Relaxed structures from a DFT study of these cases:
- MoCl5 adsorbed on a full inhibitor layer of acetic acid (bound by AcOH + OH* → C2H3O2* + H2O; 3.9 per nm²) on amorphous Ta2O5 with 4.7 OH per nm²
- the reaction [C2H3O2]* + MoCl5 → Cl* + [C2H3O2]MoCl4* at a full inhibitor layer of acetic acid (bound by AcOH + OH* → C2H3O2* + H2O; 3.9 per nm²) on amorphous Ta2O5 with 4.7 OH per nm²
- the reaction MoCl5 → MoCl4* + Cl* at a full inhibitor layer of acetic acid (bound by AcOH + OH* → C2H3O2* + H2O; 3.9 per nm²) on amorphous Ta2O5 with 4.7 OH per nm²
- MoCl5 adsorbed on a full inhibitor layer of acetic acid (bound by AcOH + OH* → C2H3O2* + H2O; 3.9 per nm²), less one molecule per cell, on amorphous Ta2O5 with 4.7 OH per nm²
- the reaction [C2H3O2]* + MoCl5 → Cl* + [C2H3O2]MoCl4* at a full inhibitor layer of acetic acid (bound by AcOH + OH* → C2H3O2* + H2O; 3.9 per nm²), less one molecule per cell, on amorphous Ta2O5 with 4.7 OH per nm²
- the reaction MoCl5 → MoCl4* + Cl* at a full inhibitor layer of acetic acid (bound by AcOH + OH* → C2H3O2* + H2O; 3.9 per nm²), less one molecule per cell, on amorphous Ta2O5 with 4.7 OH per nm²
- the reaction O-H* + MoCl5 → O-MoCl4* + HCl at a full inhibitor layer of acetic acid (bound by AcOH + OH* → C2H3O2* + H2O; 3.9 per nm²), less one molecule per cell, on amorphous Ta2O5 with 4.7 OH per nm²

They can include metastable forms and reference structures, such as a clean host or a free molecule. Learned potentials proposed many of the starting structures, and made any amorphous part.

A slab (C10Cl5H22MoO71Ta24, net moment 1 μB), relaxed in r2SCAN+rVV10 with the first 49 atoms held:
133
Lattice="11.1278 0 0 -0.443 11.4116 0 0 0 30" pbc="T T F"
H 3.724 9.519 6
H 2.882 7.387 6.176
O 2.842 9.295 6.318
O 2.924 6.495 6.567
H 0.595 9.244 6.573
H 1.854 0.684 7.546
O 0.745 9.534 7.479
H 6.773 5.905 7.679
O 9.882 7.999 7.74
O 7.698 6.181 7.752
O 4.599 10.291 7.785
O 2.536 0.328 8.125
O 4.84 5.154 8.054
Ta 2.679 9.712 8.248
Ta 3.183 6.081 8.387
O 7.596 0.341 8.471
O 9.711 10.951 8.577
H 5.228 4.593 8.747
O 1.61 5.16 8.701
O 10.525 2.332 8.774
O 10.202 5.142 8.752
Ta 9.133 6.652 8.841
O 3.209 7.957 8.753
Ta 5.841 0.005 9.033
O 1.934 2.64 8.963
Ta 10.502 9.309 9.037
O 4.866 1.625 9.154
Ta 9.224 1.087 9.33
Ta 0.371 3.85 9.551
O 7.918 2.576 9.663
O 1.227 9.525 9.707
Ta 3.028 1.444 9.814
O 8.508 8.423 9.819
O 3.427 10.754 9.916
O -0.254 7.551 10.129
O 3.652 5.793 10.381
O 8.093 5.995 10.474
O 5.946 4.169 10.618
O 5.814 10.594 10.649
Ta 7.89 4.029 10.814
O 9.86 3.814 10.904
O 9.649 0.663 11.041
O 5.704 8.032 10.97
O 10.435 9.963 11.014
O 1.763 1.004 11.234
O 3.557 2.826 11.165
O 1.224 3.877 11.188
Ta 7.494 7.897 11.373
O 2.809 8.551 11.393
Ta 4.338 4.614 11.555
Ta 0.825 8.452 11.572
Ta 4.334 9.603 11.622
Ta 0.27 0.022 12.182
O 7.669 9.489 12.376
O -0.061 2.033 12.535
O 7.994 3.551 12.575
O 1.171 6.871 12.578
O 3.695 11.131 12.611
Ta 1.956 2.725 12.717
O 1.022 9.981 12.691
O 2.905 4.651 12.932
O 5.394 5.459 12.915
Ta 10.053 3.593 12.968
O 9.969 5.471 12.958
O 10.013 8.277 12.988
O 7.659 6.886 13.062
O 4.915 8.986 13.361
O 1.663 0.894 13.659
O 3.582 2.34 13.707
O 0.776 3.92 13.809
O 9.942 11.057 13.758
Ta 8.673 9.724 13.956
Ta 1.817 5.832 14.113
Ta 3.477 0.469 14.265
Ta 9.703 6.842 14.262
Ta 6.537 5.869 14.356
O 3.04 7.193 14.475
O 9.33 3.076 14.646
O 7.481 10.868 14.865
O 2.989 10.031 14.972
O 5.26 0.738 15.116
O 0.201 6.499 15.062
Ta 4.199 8.611 15.087
O 6.407 4.133 15.206
O 8.375 5.653 15.189
O 8.838 8.365 15.23
O 5.648 7.098 15.334
H 0.306 1.059 15.405
O 2.414 4.93 15.728
Ta 8.048 3.549 15.955
Ta 6.636 0.052 16.13
O 2.759 0.954 16.164
O 5.421 9.694 16.201
O 7.553 1.841 16.391
C 0.393 1.308 16.455
H 0.136 2.361 16.609
H 4.117 3.298 16.663
C 1.779 1.123 16.944
C 2.516 4.68 17.037
O 3.443 7.985 17.01
H 10.829 0.725 17.066
O 9.766 4.039 17.113
C 3.813 4.027 17.415
H 4.589 4.799 17.438
H 5.415 8.914 17.648
O 7.783 4.463 17.845
O 1.641 4.98 17.814
O 7.533 10.781 17.774
C 9.055 4.544 18.041
O 6.059 0.327 18.12
O 2.015 1.208 18.189
C 3.852 8.045 18.192
H 3.732 3.569 18.398
O 5.028 8.521 18.486
C 6.696 11.221 18.613
H 9.807 6.261 18.937
Cl 0.132 10.147 18.873
H 2.589 6.604 19.077
C 9.648 5.212 19.21
C 3.014 7.582 19.313
H 10.62 4.773 19.427
H 2.176 8.282 19.395
Cl 10.454 1.679 19.615
Mo 1.397 0.619 20.027
H 8.973 5.171 20.061
C 6.89 11.134 20.075
H 3.571 7.573 20.245
H 7.926 10.905 20.306
Cl 3.013 11.017 20.342
H 7.017 0.653 20.546
H 6.235 10.344 20.453
Cl 2.209 2.658 20.739
Cl 0.217 11.291 22.031

A slab (C10Cl5H22MoO71Ta24, net moment 1 μB), relaxed in r2SCAN+rVV10 with the first 49 atoms held:
133
Lattice="11.1278 0 0 -0.443 11.4116 0 0 0 30" pbc="T T F"
H 3.724 9.519 6
H 2.882 7.387 6.176
O 2.842 9.295 6.318
O 2.924 6.495 6.567
H 0.595 9.244 6.573
H 1.854 0.684 7.546
O 0.745 9.534 7.479
H 6.773 5.905 7.679
O 9.882 7.999 7.74
O 7.698 6.181 7.752
O 4.599 10.291 7.785
O 2.536 0.328 8.125
O 4.84 5.154 8.054
Ta 2.679 9.712 8.248
Ta 3.183 6.081 8.387
O 7.596 0.341 8.471
O 9.711 10.951 8.577
H 5.228 4.593 8.747
O 1.61 5.16 8.701
O 10.525 2.332 8.774
O 10.202 5.142 8.752
Ta 9.133 6.652 8.841
O 3.209 7.957 8.753
Ta 5.841 0.005 9.033
O 1.934 2.64 8.963
Ta 10.502 9.309 9.037
O 4.866 1.625 9.154
Ta 9.224 1.087 9.33
Ta 0.371 3.85 9.551
O 7.918 2.576 9.663
O 1.227 9.525 9.707
Ta 3.028 1.444 9.814
O 8.508 8.423 9.819
O 3.427 10.754 9.916
O -0.254 7.551 10.129
O 3.652 5.793 10.381
O 8.093 5.995 10.474
O 5.946 4.169 10.618
O 5.814 10.594 10.649
Ta 7.89 4.029 10.814
O 9.86 3.814 10.904
O 9.649 0.663 11.041
O 5.704 8.032 10.97
O 10.435 9.963 11.014
O 1.763 1.004 11.234
O 3.557 2.826 11.165
O 1.224 3.877 11.188
Ta 7.494 7.897 11.373
O 2.809 8.551 11.393
Ta 4.338 4.615 11.555
Ta 0.824 8.451 11.574
Ta 4.335 9.599 11.62
Ta 0.268 0.022 12.185
O 7.667 9.481 12.396
O -0.062 2.034 12.533
O 7.996 3.552 12.575
O 1.175 6.869 12.578
O 3.686 11.125 12.602
Ta 1.957 2.721 12.714
O 1.023 9.982 12.69
O 2.907 4.648 12.931
O 5.395 5.463 12.911
Ta 10.054 3.597 12.964
O 9.974 5.474 12.953
O 10.021 8.28 12.997
O 7.667 6.878 13.054
O 4.918 8.988 13.362
O 1.657 0.89 13.658
O 3.574 2.334 13.711
O 0.777 3.923 13.805
O 9.938 11.059 13.76
Ta 8.671 9.723 13.975
Ta 1.825 5.832 14.114
Ta 3.469 0.455 14.256
Ta 6.546 5.866 14.348
Ta 9.711 6.839 14.263
O 3.045 7.195 14.471
O 9.337 3.084 14.647
O 7.5 10.854 14.928
O 2.984 10.019 14.973
O 5.261 0.733 15.074
O 0.208 6.489 15.064
Ta 4.204 8.61 15.087
O 6.409 4.129 15.196
O 8.38 5.646 15.186
O 8.838 8.352 15.235
O 5.668 7.106 15.32
H 0.18 1.003 15.473
O 2.432 4.926 15.722
H 0.594 2.656 15.912
Ta 8.047 3.545 15.952
Ta 6.604 0.066 16.139
O 2.756 0.93 16.161
O 5.411 9.702 16.208
C 0.463 1.643 16.305
O 7.566 1.832 16.385
H 4.126 3.199 16.525
C 1.758 1.208 16.877
C 2.543 4.57 17.007
O 3.527 7.894 17.013
H 10.824 1.665 17.073
O 9.731 4.036 17.149
C 3.845 3.89 17.319
H 4.633 4.649 17.359
H 5.517 8.852 17.625
O 7.731 4.452 17.842
O 1.674 4.801 17.812
O 5.597 0.636 17.954
Cl -0.224 10.202 18.037
O 7.026 10.957 18.043
O 1.896 1.191 18.143
C 8.998 4.517 18.072
C 4.033 7.832 18.154
H 3.784 3.376 18.276
O 5.192 8.353 18.431
C 6.517 0.121 18.675
H 2.285 7.124 19.107
H 3.679 6.059 19.216
H 10.64 5.016 19.292
C 9.559 5.12 19.293
H 9.271 6.174 19.322
C 3.361 7.106 19.254
Cl 10.305 1.492 19.594
Mo 1.133 0.173 19.706
Cl 2.651 10.32 19.757
C 6.492 0.169 20.152
H 9.119 4.637 20.166
H 3.644 7.524 20.216
H 7.469 0.493 20.514
H 5.692 0.812 20.506
H 5.886 10.566 20.521
Cl 2.113 1.845 20.959
Cl -0.167 10.372 21.41

A slab (C10Cl5H22MoO71Ta24, net moment 1 μB), relaxed in r2SCAN+rVV10 with the first 49 atoms held:
133
Lattice="11.1278 0 0 -0.443 11.4116 0 0 0 30" pbc="T T F"
H 3.724 9.519 6
H 2.882 7.387 6.176
O 2.842 9.295 6.318
O 2.924 6.495 6.567
H 0.595 9.244 6.573
H 1.854 0.684 7.546
O 0.745 9.534 7.479
H 6.773 5.905 7.679
O 9.882 7.999 7.74
O 7.698 6.181 7.752
O 4.599 10.291 7.785
O 2.536 0.328 8.125
O 4.84 5.154 8.054
Ta 2.679 9.712 8.248
Ta 3.183 6.081 8.387
O 7.596 0.341 8.471
O 9.711 10.951 8.577
H 5.228 4.593 8.747
O 1.61 5.16 8.701
O 10.525 2.332 8.774
O 10.202 5.142 8.752
Ta 9.133 6.652 8.841
O 3.209 7.957 8.753
Ta 5.841 0.005 9.033
O 1.934 2.64 8.963
Ta 10.502 9.309 9.037
O 4.866 1.625 9.154
Ta 9.224 1.087 9.33
Ta 0.371 3.85 9.551
O 7.918 2.576 9.663
O 1.227 9.525 9.707
Ta 3.028 1.444 9.814
O 8.508 8.423 9.819
O 3.427 10.754 9.916
O -0.254 7.551 10.129
O 3.652 5.793 10.381
O 8.093 5.995 10.474
O 5.946 4.169 10.618
O 5.814 10.594 10.649
Ta 7.89 4.029 10.814
O 9.86 3.814 10.904
O 9.649 0.663 11.041
O 5.704 8.032 10.97
O 10.435 9.963 11.014
O 1.763 1.004 11.234
O 3.557 2.826 11.165
O 1.224 3.877 11.188
Ta 7.494 7.897 11.373
O 2.809 8.551 11.393
Ta 4.337 4.612 11.556
Ta 0.824 8.455 11.573
Ta 4.335 9.599 11.62
Ta 0.269 0.026 12.178
O 7.651 9.493 12.371
O -0.059 2.037 12.527
O 7.994 3.559 12.577
O 1.175 6.882 12.587
O 3.693 11.122 12.616
Ta 1.954 2.728 12.72
O 1.018 9.984 12.697
O 2.903 4.653 12.936
O 5.399 5.439 12.924
Ta 10.053 3.593 12.967
O 9.975 5.472 12.956
O 10.001 8.28 12.976
O 7.656 6.885 13.064
O 4.912 8.972 13.357
O 1.656 0.904 13.677
O 3.589 2.337 13.699
O 9.92 11.062 13.733
O 0.774 3.923 13.808
Ta 8.659 9.726 13.947
Ta 1.813 5.831 14.121
Ta 3.477 0.475 14.263
Ta 9.701 6.845 14.257
Ta 6.545 5.853 14.361
O 3.037 7.184 14.509
O 9.332 3.049 14.636
O 7.491 10.888 14.863
O 2.991 10.024 14.976
O 5.257 0.743 15.125
O 0.198 6.512 15.061
Ta 4.206 8.609 15.087
O 6.432 4.126 15.231
O 8.389 5.648 15.185
O 8.842 8.373 15.227
O 5.655 7.085 15.333
H 0.122 0.791 15.703
O 2.382 4.923 15.74
H 0.39 10.606 15.851
Ta 8.08 3.537 15.967
Ta 6.642 0.061 16.128
O 2.773 0.946 16.176
O 5.453 9.692 16.161
C 0.558 0.087 16.416
O 7.571 1.834 16.413
H 3.982 3.246 16.738
C 1.798 0.708 16.952
O 9.839 4.015 17.07
C 2.524 4.788 17.062
O 3.518 8.021 17.055
H 10.525 11.263 17.194
C 3.766 4.042 17.449
H 4.608 4.742 17.416
H 5.591 8.824 17.562
O 1.725 5.255 17.839
O 7.491 10.744 17.789
O 7.876 4.456 17.851
C 9.156 4.526 18.015
O 6.024 0.311 18.114
O 1.901 1.049 18.164
C 4.013 8.05 18.203
O 5.237 8.441 18.417
H 3.668 3.648 18.458
C 6.646 11.188 18.618
H 10.583 5.811 18.841
C 9.785 5.151 19.186
H 2.66 6.753 19.17
Cl 10.26 1.463 19.28
Cl 0.265 9.965 19.342
C 3.228 7.659 19.389
H 2.501 8.459 19.571
H 10.276 4.36 19.762
H 9.053 5.67 19.798
Mo 1.222 0.726 20.071
C 6.823 11.102 20.084
H 3.865 7.546 20.262
H 7.809 10.718 20.325
H 7.117 0.678 20.522
Cl 1.761 2.929 20.498
H 6.044 10.452 20.487
Cl 3.377 0.079 20.608
Cl 0.405 0.271 22.125

A slab (C10H22O71Ta24), relaxed in r2SCAN+rVV10 with the first 49 atoms held:
127
Lattice="11.1278 0 0 -0.443 11.4116 0 0 0 27.5" pbc="T T F"
H 3.724 9.519 6
H 2.882 7.387 6.176
O 2.842 9.295 6.318
O 2.924 6.495 6.567
H 0.595 9.244 6.573
H 1.854 0.684 7.546
O 0.745 9.534 7.479
H 6.773 5.905 7.679
O 9.882 7.999 7.74
O 7.698 6.181 7.752
O 4.599 10.291 7.785
O 2.536 0.328 8.125
O 4.84 5.154 8.054
Ta 2.679 9.712 8.248
Ta 3.183 6.081 8.387
O 7.596 0.341 8.471
O 9.711 10.951 8.577
H 5.228 4.593 8.747
O 1.61 5.16 8.701
O 10.525 2.332 8.774
O 10.202 5.142 8.752
Ta 9.133 6.652 8.841
O 3.209 7.957 8.753
Ta 5.841 0.005 9.033
O 1.934 2.64 8.963
Ta 10.502 9.309 9.037
O 4.866 1.625 9.154
Ta 9.224 1.087 9.33
Ta 0.371 3.85 9.551
O 7.918 2.576 9.663
O 1.227 9.525 9.707
Ta 3.028 1.444 9.814
O 8.508 8.423 9.819
O 3.427 10.754 9.916
O -0.254 7.551 10.129
O 3.652 5.793 10.381
O 8.093 5.995 10.474
O 5.946 4.169 10.618
O 5.814 10.594 10.649
Ta 7.89 4.029 10.814
O 9.86 3.814 10.904
O 9.649 0.663 11.041
O 5.704 8.032 10.97
O 10.435 9.963 11.014
O 1.763 1.004 11.234
O 3.557 2.826 11.165
O 1.224 3.877 11.188
Ta 7.494 7.897 11.373
O 2.809 8.551 11.393
Ta 4.335 4.615 11.553
Ta 0.827 8.48 11.554
Ta 4.346 9.582 11.617
Ta 0.277 0.028 12.202
O 7.646 9.481 12.407
O -0.062 2.027 12.551
O 7.999 3.536 12.573
O 1.173 6.872 12.555
O 3.713 11.131 12.555
Ta 1.963 2.717 12.729
O 1.029 9.988 12.692
O 2.904 4.662 12.935
O 5.378 5.52 12.879
O 9.965 5.467 12.948
Ta 10.051 3.589 12.97
O 10.012 8.278 12.983
O 7.668 6.886 13.053
O 4.853 8.944 13.364
O 1.705 0.915 13.689
O 3.609 2.373 13.69
O 0.77 3.928 13.8
O 9.944 11.056 13.766
Ta 8.652 9.747 13.985
Ta 1.776 5.845 14.057
Ta 3.594 0.494 14.215
Ta 9.682 6.849 14.241
Ta 6.508 5.9 14.336
O 2.991 7.143 14.565
O 9.328 3.109 14.673
O 5.421 0.696 14.835
O 0.176 6.493 15.048
O 2.96 10.055 14.962
O 7.525 10.87 14.973
O 6.347 4.151 15.124
Ta 4.159 8.63 15.119
O 8.343 5.661 15.179
O 8.835 8.364 15.233
O 5.615 7.104 15.335
O 2.346 4.821 15.726
Ta 7.98 3.578 15.907
O 5.39 9.705 16.13
Ta 6.584 0.038 16.171
O 3.14 1.035 16.211
O 7.417 1.916 16.368
H 4.319 3.744 16.842
C 2.618 5.044 16.963
O 3.467 8.001 17.061
H 4.682 5.42 17.182
C 3.762 1.029 17.31
O 9.485 4.004 17.351
C 3.984 4.609 17.412
O 4.972 0.681 17.468
O 7.451 4.637 17.73
O 1.819 5.602 17.73
O 7.01 11.096 17.898
C 8.673 4.653 18.096
H 2.247 2.185 18.277
C 3.688 8.049 18.295
C 2.988 1.428 18.528
H 4.013 4.426 18.484
H 5.652 8.806 18.502
H 2.487 6.554 18.571
H 4.412 10.005 18.67
H 2.448 0.545 18.88
H 8.783 1.74 18.944
C 4.66 8.974 18.923
H 7.055 2.023 19.086
O 3.065 7.256 19.1
H 10.19 5.627 19.196
C 7.187 11.378 19.188
H 3.652 1.764 19.32
C 9.137 5.373 19.301
C 7.881 1.423 19.473
H 8.526 6.257 19.473
H 4.685 8.841 19.999
O 7.166 10.521 20.039
H 9.022 4.708 20.161
H 7.998 1.574 20.543

A slab (C10Cl5H22MoO71Ta24, net moment 1 μB), relaxed in r2SCAN+rVV10 with the first 49 atoms held:
133
Lattice="11.1278 0 0 -0.443 11.4116 0 0 0 30" pbc="T T F"
H 3.724 9.519 6
H 2.882 7.387 6.176
O 2.842 9.295 6.318
O 2.924 6.495 6.567
H 0.595 9.244 6.573
H 1.854 0.684 7.546
O 0.745 9.534 7.479
H 6.773 5.905 7.679
O 9.882 7.999 7.74
O 7.698 6.181 7.752
O 4.599 10.291 7.785
O 2.536 0.328 8.125
O 4.84 5.154 8.054
Ta 2.679 9.712 8.248
Ta 3.183 6.081 8.387
O 7.596 0.341 8.471
O 9.711 10.951 8.577
H 5.228 4.593 8.747
O 1.61 5.16 8.701
O 10.525 2.332 8.774
O 10.202 5.142 8.752
Ta 9.133 6.652 8.841
O 3.209 7.957 8.753
Ta 5.841 0.005 9.033
O 1.934 2.64 8.963
Ta 10.502 9.309 9.037
O 4.866 1.625 9.154
Ta 9.224 1.087 9.33
Ta 0.371 3.85 9.551
O 7.918 2.576 9.663
O 1.227 9.525 9.707
Ta 3.028 1.444 9.814
O 8.508 8.423 9.819
O 3.427 10.754 9.916
O -0.254 7.551 10.129
O 3.652 5.793 10.381
O 8.093 5.995 10.474
O 5.946 4.169 10.618
O 5.814 10.594 10.649
Ta 7.89 4.029 10.814
O 9.86 3.814 10.904
O 9.649 0.663 11.041
O 5.704 8.032 10.97
O 10.435 9.963 11.014
O 1.763 1.004 11.234
O 3.557 2.826 11.165
O 1.224 3.877 11.188
Ta 7.494 7.897 11.373
O 2.809 8.551 11.393
Ta 4.323 4.592 11.534
Ta 0.893 8.486 11.517
Ta 4.376 9.578 11.632
Ta 0.192 0.049 12.207
O -0.065 2.077 12.506
O 7.957 9.288 12.537
O 3.605 11.079 12.541
O 7.999 3.591 12.59
O 0.975 6.919 12.61
Ta 1.921 2.681 12.706
O 2.837 4.593 12.856
O 7.511 6.707 12.949
O 0.718 9.818 12.863
Ta 10.025 3.621 13.042
O 5.235 5.425 12.953
O 4.886 8.992 13.375
O 9.942 5.454 13.466
O 9.462 11.396 13.464
O 1.543 0.772 13.671
O 3.485 2.229 13.716
O 0.782 3.867 13.838
Ta 1.786 5.78 14.014
Ta 3.391 0.329 14.215
Ta 6.502 5.805 14.281
O 3.03 7.118 14.304
O 9.495 8.113 14.304
Ta 8.754 9.904 14.267
O 9.327 3.021 14.696
O 5.256 0.469 14.834
O 6.325 3.949 14.949
O 2.856 9.903 14.914
Ta 9.792 6.513 15.13
Ta 4.118 8.504 15.092
O 7.25 10.392 15.149
O 5.626 7.066 15.244
O 0.478 6.21 15.374
O 2.782 4.764 15.472
O 8.19 5.47 15.468
Ta 7.83 3.301 15.851
Cl 10.27 10.348 16.013
O 7.404 1.542 16.052
O 2.994 0.894 16.21
Ta 5.872 11.293 16.235
O 5.127 9.559 16.344
H 4.561 3.425 16.674
C 2.82 4.658 16.76
O 3.296 7.654 16.899
O 9.591 7.243 16.975
C 3.578 0.896 17.324
C 4.139 4.205 17.306
H 4.838 5.046 17.263
O 4.817 0.616 17.486
O 9.171 3.542 17.507
O 1.871 4.942 17.498
O 7.03 3.621 17.791
O 6.93 11.091 17.99
O 8.22 9.32 18.095
C 3.356 7.725 18.154
H 2.108 2.058 18.324
C 8.188 3.547 18.328
H 4.057 3.886 18.342
H 2.358 6.076 18.369
C 7.991 10.502 18.419
C 2.763 1.212 18.53
H 3.769 9.776 18.504
H 2.119 0.347 18.723
H 9.614 0.797 18.689
Cl 7.311 6.55 18.75
Mo 9.414 7.654 18.737
H 5.129 8.695 18.739
Cl 0.265 8.926 18.808
O 2.82 6.824 18.899
C 4.053 8.804 18.899
C 8.887 11.331 19.276
H 3.392 1.397 19.396
Cl 10.554 5.866 19.574
H 9.772 10.789 19.587
C 8.343 3.402 19.788
H 3.823 8.727 19.957
H 8.77 0.265 20.145
H 7.622 2.666 20.144
H 9.361 3.131 20.05
H 8.096 4.363 20.244
Cl 8.855 8.449 20.87

A slab (C10Cl5H22MoO71Ta24, net moment 1 μB), relaxed in r2SCAN+rVV10 with the first 49 atoms held:
133
Lattice="11.1278 0 0 -0.443 11.4116 0 0 0 30" pbc="T T F"
H 3.724 9.519 6
H 2.882 7.387 6.176
O 2.842 9.295 6.318
O 2.924 6.495 6.567
H 0.595 9.244 6.573
H 1.854 0.684 7.546
O 0.745 9.534 7.479
H 6.773 5.905 7.679
O 9.882 7.999 7.74
O 7.698 6.181 7.752
O 4.599 10.291 7.785
O 2.536 0.328 8.125
O 4.84 5.154 8.054
Ta 2.679 9.712 8.248
Ta 3.183 6.081 8.387
O 7.596 0.341 8.471
O 9.711 10.951 8.577
H 5.228 4.593 8.747
O 1.61 5.16 8.701
O 10.525 2.332 8.774
O 10.202 5.142 8.752
Ta 9.133 6.652 8.841
O 3.209 7.957 8.753
Ta 5.841 0.005 9.033
O 1.934 2.64 8.963
Ta 10.502 9.309 9.037
O 4.866 1.625 9.154
Ta 9.224 1.087 9.33
Ta 0.371 3.85 9.551
O 7.918 2.576 9.663
O 1.227 9.525 9.707
Ta 3.028 1.444 9.814
O 8.508 8.423 9.819
O 3.427 10.754 9.916
O -0.254 7.551 10.129
O 3.652 5.793 10.381
O 8.093 5.995 10.474
O 5.946 4.169 10.618
O 5.814 10.594 10.649
Ta 7.89 4.029 10.814
O 9.86 3.814 10.904
O 9.649 0.663 11.041
O 5.704 8.032 10.97
O 10.435 9.963 11.014
O 1.763 1.004 11.234
O 3.557 2.826 11.165
O 1.224 3.877 11.188
Ta 7.494 7.897 11.373
O 2.809 8.551 11.393
Ta 4.335 4.613 11.553
Ta 0.833 8.464 11.556
Ta 4.354 9.578 11.634
Ta 0.273 0.025 12.186
O 7.664 9.502 12.345
O -0.064 2.034 12.549
O 1.144 6.866 12.543
O 7.998 3.537 12.574
O 3.709 11.16 12.58
Ta 1.956 2.73 12.722
O 1.02 9.983 12.697
O 2.904 4.654 12.936
O 5.39 5.474 12.901
Ta 10.05 3.601 12.971
O 9.942 5.476 12.962
O 9.979 8.285 12.968
O 7.641 6.895 13.068
O 4.899 8.991 13.36
O 1.664 0.898 13.685
O 3.578 2.352 13.702
O 0.771 3.938 13.803
O 9.954 11.062 13.774
Ta 8.644 9.762 13.935
Ta 1.815 5.867 14.078
Ta 3.498 0.456 14.215
Ta 9.669 6.866 14.246
Ta 6.516 5.873 14.354
O 3.06 7.195 14.387
O 9.334 3.112 14.673
O 7.432 10.957 14.744
O 3.012 10.044 14.938
O 0.181 6.554 15.022
O 5.275 0.764 15.077
O 6.378 4.124 15.162
O 8.345 5.671 15.2
O 8.807 8.408 15.212
Ta 4.212 8.597 15.154
O 5.61 7.082 15.348
H 0.076 1.377 15.718
O 2.348 5.017 15.762
Ta 8.01 3.562 15.946
Ta 6.624 0.054 16.09
H 0.979 2.839 16.067
O 5.48 9.726 16.135
O 2.791 0.896 16.199
H 0.772 8.825 16.268
O 7.518 1.869 16.414
C 0.63 1.904 16.503
C 1.763 1.039 16.898
O 3.305 8.168 16.912
H 4.112 3.626 16.96
C 2.469 4.999 17.092
H -0.028 2.089 17.346
O 9.589 4.038 17.28
C 1.016 8.635 17.318
H 4.551 5.28 17.361
C 3.809 4.497 17.545
H 0.857 7.568 17.488
C 2.459 8.962 17.506
Cl 8.239 10.742 17.667
O 7.551 4.527 17.803
O 1.577 5.35 17.831
O 5.746 0.414 17.941
O 1.637 0.421 18.026
H 0.377 9.24 17.956
C 8.789 4.573 18.123
H 1.91 11.084 18.136
Cl 7.119 7.776 18.221
O 2.844 9.945 18.152
H 3.791 4.275 18.609
C 5.085 11.205 19.015
H 9.593 6.241 19.077
C 9.285 5.225 19.347
O 5.655 10.104 19.298
H 3.955 1.115 19.58
H 10.172 4.708 19.71
Mo 7.527 9.463 19.689
C 4.624 0.388 20.033
Cl 9.697 8.832 20.016
H 8.503 5.295 20.098
H 3.63 11.014 20.543
Cl 8.243 0.083 20.768
H 5.26 0.892 20.767
Cl 6.82 8.393 21.559

A slab (C8Cl5H20MoO70Ta24, net moment 1 μB), relaxed in r2SCAN+rVV10 with the first 49 atoms held:
128
Lattice="11.1278 0 0 -0.443 11.4116 0 0 0 27.5" pbc="T T F"
H 3.724 9.519 6
H 2.882 7.387 6.176
O 2.842 9.295 6.318
O 2.924 6.495 6.567
H 0.595 9.244 6.573
H 1.854 0.684 7.546
O 0.745 9.534 7.479
H 6.773 5.905 7.679
O 9.882 7.999 7.74
O 7.698 6.181 7.752
O 4.599 10.291 7.785
O 2.536 0.328 8.125
O 4.84 5.154 8.054
Ta 2.679 9.712 8.248
Ta 3.183 6.081 8.387
O 7.596 0.341 8.471
O 9.711 10.951 8.577
H 5.228 4.593 8.747
O 1.61 5.16 8.701
O 10.525 2.332 8.774
O 10.202 5.142 8.752
Ta 9.133 6.652 8.841
O 3.209 7.957 8.753
Ta 5.841 0.005 9.033
O 1.934 2.64 8.963
Ta 10.502 9.309 9.037
O 4.866 1.625 9.154
Ta 9.224 1.087 9.33
Ta 0.371 3.85 9.551
O 7.918 2.576 9.663
O 1.227 9.525 9.707
Ta 3.028 1.444 9.814
O 8.508 8.423 9.819
O 3.427 10.754 9.916
O -0.254 7.551 10.129
O 3.652 5.793 10.381
O 8.093 5.995 10.474
O 5.946 4.169 10.618
O 5.814 10.594 10.649
Ta 7.89 4.029 10.814
O 9.86 3.814 10.904
O 9.649 0.663 11.041
O 5.704 8.032 10.97
O 10.435 9.963 11.014
O 1.763 1.004 11.234
O 3.557 2.826 11.165
O 1.224 3.877 11.188
Ta 7.494 7.897 11.373
O 2.809 8.551 11.393
Ta 4.333 4.617 11.558
Ta 0.786 8.443 11.56
Ta 4.357 9.535 11.58
Ta 0.233 0.012 12.22
O -0.059 2.034 12.532
O 1.306 6.767 12.46
O 7.718 9.403 12.458
O 7.996 3.507 12.569
O 3.735 11.107 12.578
Ta 1.94 2.701 12.719
O 1.004 9.988 12.706
O 10.262 8.057 12.751
O 5.381 5.547 12.86
Ta 10.02 3.576 12.986
O 2.935 4.59 12.991
O 9.964 5.42 12.988
O 7.708 6.823 12.997
O 4.885 8.93 13.351
O 1.588 0.873 13.738
O 3.542 2.244 13.693
O 9.725 11.108 13.693
O 0.771 3.913 13.822
Ta 1.734 5.843 14.022
Ta 9.651 6.969 14.123
Ta 3.441 0.334 14.16
Ta 8.231 10.143 14.164
Ta 6.552 5.886 14.311
O 6.743 11.294 14.281
O 3.011 7.111 14.537
O 9.312 3.092 14.711
O 6.385 4.09 14.991
O 0.161 6.603 14.952
O 8.679 8.462 14.951
O 2.92 9.94 14.963
Ta 4.182 8.556 15.068
O 8.336 5.664 15.168
O 4.942 0.714 15.286
O 5.655 7.094 15.324
H 4.255 3.308 15.656
O 2.213 4.923 15.842
Ta 7.96 3.597 15.911
Ta 6.533 0.112 16.136
O 8.075 10.715 16.131
O 5.391 9.692 16.173
O 7.361 1.922 16.414
C 2.522 3.98 16.613
C 3.945 3.561 16.67
Cl 2.339 0.582 16.944
H 8.427 10.268 16.907
H 4.539 4.426 16.974
O 3.57 7.826 17.041
H 4.132 2.725 17.334
O 1.622 3.442 17.333
Cl 10.377 1.398 17.423
O 9.204 4.289 17.452
H 5.557 8.859 17.507
O 7.086 4.697 17.632
O 5.287 0.691 17.89
C 8.255 4.859 18.1
C 4.228 7.66 18.083
O 6.693 11.041 18.181
O 5.363 8.255 18.304
Mo 1.183 1.891 18.548
C 6.098 0.164 18.701
H 2.736 6.43 18.962
H 4.406 5.847 19.128
C 3.763 6.732 19.145
C 8.519 5.658 19.317
H 7.866 6.53 19.329
H 9.567 5.939 19.371
Cl 3.11 2.533 19.706
Cl 1.104 0.031 19.891
Cl -0.088 3.218 19.954
H 3.869 7.191 20.127
C 5.885 0.149 20.169
H 8.28 5.043 20.189
H 4.874 0.462 20.413
H 6.602 0.832 20.63
H 5.654 10.563 20.553
